Relaxed surfaces of Fe3Pt (Pm-3n)

Miller indices refer to the conventional cell with roughly a = 4.7 Å. A slab's termination, or an adsorbate's site, needn't be the most stable one. Unless it was free, the lattice is the bulk crystal's, which may come from another functional.

A (221) slab (42 Fe and 14 Pt atoms, net moment 133.5 μB), relaxed in r2SCAN with the first 20 atoms held:
56
Lattice="6.6806 0 0 3.3403 10.0208 0 0 0 24.8487" pbc="T T F"
Fe 5.01 6.124 10.653
Pt 6.681 2.227 11.047
Fe 7.516 4.732 11.047
Fe 9.186 9.742 11.047
Fe 5.01 8.351 11.44
Fe 4.175 1.948 11.834
Pt 3.34 4.454 11.834
Fe 2.505 6.959 11.834
Fe 1.67 0.557 12.228
Fe 5.845 4.175 12.621
Pt 6.681 6.681 12.621
Fe 7.516 9.186 12.621
Fe 1.67 2.784 13.015
Fe 5.845 1.392 13.408
Fe 4.175 6.402 13.408
Pt 3.34 8.907 13.408
Fe 1.67 5.01 13.802
Pt 3.34 1.113 14.196
Fe 4.175 3.619 14.196
Fe 5.845 8.629 14.196
Fe 3.843 8.593 7.16
Pt 6.676 1.099 7.268
Fe 5.673 3.548 7.255
Fe 8.465 6.958 7.657
Fe 2.581 0.871 7.877
Fe 4.264 5.966 7.875
Pt 3.313 3.367 7.977
Fe 8.269 9.348 8.309
Pt 6.64 5.567 8.648
Fe 5.828 8.13 8.589
Fe 7.483 3.113 8.688
Fe 4.969 1.621 9.079
Fe 0.903 0.284 9.469
Fe 2.54 5.309 9.457
Pt 3.356 7.816 9.512
Fe 5.003 3.866 9.888
Fe 7.495 7.519 10.244
Fe 2.478 2.502 10.282
Pt 6.68 10.007 10.27
Fe 8.374 7.246 14.568
Pt 6.7 3.322 14.944
Fe 0.9 0.828 14.989
Fe 5.88 5.824 14.99
Fe 8.349 9.519 15.353
Pt 3.274 5.524 15.845
Fe 4.131 8.052 15.783
Fe 2.498 3.009 15.852
Fe 4.967 1.758 16.122
Pt 6.726 7.811 16.5
Fe 2.586 0.231 16.57
Fe 7.544 5.165 16.615
Fe 5.111 4.064 16.846
Pt 0.007 0.014 17.218
Fe 7.219 2.531 17.315
Fe 9.047 7.575 17.268
Fe 4.952 6.461 17.484
